Relaxed structures from a DFT study of gaseous CoMe(CO); name: carbonyl(methyl)cobalt

They can include metastable forms and fragments. An ion may have rearranged or come apart. Learned potentials proposed many of the starting structures.

The neutral form of CoMe(CO) (2 C, 1 Co, 3 H and 1 O atoms, triplet), relaxed in ωB97X-D3(BJ):
7
pbc="F F F"
Co 0.523 -0.079 -0.335
C -1.111 0.149 0.766
H -1.218 -0.631 1.53
H -2.024 0.118 0.158
H -1.124 1.11 1.297
C 2.015 -0.275 -1.381
O 2.938 -0.392 -2.034

The cation of CoMe(CO) (2 C, 1 Co, 3 H and 1 O atoms, charge +1, quartet), relaxed in ωB97X-D3(BJ):
7
pbc="F F F"
Co 0.38 -0.795 -0.077
C -1.045 0.161 0.802
H -1.558 -0.574 1.431
H -1.703 0.56 0.026
H -0.59 0.956 1.399
C 1.868 -0.314 -1.427
O 2.649 0.005 -2.155

The anion of CoMe(CO) (2 C, 1 Co, 3 H and 1 O atoms, charge -1, doublet), relaxed in ωB97X-D3(BJ):
7
pbc="F F F"
Co 0.551 -0.06 -0.392
C -1.098 0.147 0.755
H -1.206 -0.679 1.478
H -2.024 0.164 0.159
H -1.086 1.079 1.343
C 1.947 -0.255 -1.344
O 2.915 -0.396 -1.999
